Relaxed point defects in ScTi6N9 (R-3)

Each is one defect in a periodic cell, named by the atoms that it adds and removes. Nearby atoms may have rearranged, and its site needn't be the most stable one. Unless it was free, the lattice is the bulk crystal's, which may come from another functional.

One interstitial He atom (HeN9ScTi6), relaxed in r2SCAN with the lattice free:
17
Lattice="2.6014 4.5058 0.0001 2.6015 -4.5059 0 0 -15.0195 -7.6728" pbc="T T T"
Sc 0.046 -14.951 -7.65
He 2.645 -13.446 -7.652
N 1.817 -11.865 -6.076
N 4.292 -10.453 -6.077
N 1.831 -9.016 -6.077
Ti 3.527 -11.989 -5.14
Ti 0.87 -10.434 -5.14
Ti 3.544 -8.911 -5.14
N 2.647 -4.437 -3.863
N 2.647 -10.445 -3.765
N 2.647 -7.441 -3.815
Ti 1.747 -5.968 -2.488
Ti 4.423 -4.451 -2.488
Ti 1.771 -2.893 -2.488
N 3.474 -5.859 -1.552
N 1.002 -4.443 -1.552
N 3.464 -3.01 -1.552
